Relaxed crystal structures

Ho3CrO6 (R-3), relaxed in r2SCAN:
{"group": "R-3", "cell": {"a": 9.288, "c": 10.579}, "sites": [["Ho", "18f", 0.0428, 0.2676, 0.2014], ["Cr", "3a", 0, 0, 0], ["Cr", "3b", 0, 0, 0.5], ["O", "18f", 0.0281, 0.1844, 0.8863], ["O", "18f", 0.0281, 0.2029, 0.4029]]}

Mn3TeO6 (R-3), relaxed in r2SCAN:
{"group": "R-3", "cell": {"a": 8.841, "c": 10.667}, "sites": [["Mn", "18f", 0.0382, 0.264, 0.2135], ["Te", "3a", 0, 0, 0], ["Te", "3b", 0, 0, 0.5], ["O", "18f", 0.0264, 0.1838, 0.8879], ["O", "18f", 0.0302, 0.1983, 0.4025]]}

Mn3TeO6 (R-3), relaxed in r2SCANh:
{"group": "R-3", "cell": {"a": 8.832, "c": 10.644}, "sites": [["Mn", "18f", 0.0383, 0.2642, 0.2132], ["Te", "3a", 0, 0, 0], ["Te", "3b", 0, 0, 0.5], ["O", "18f", 0.0263, 0.183, 0.8888], ["O", "18f", 0.0305, 0.1971, 0.4028]]}
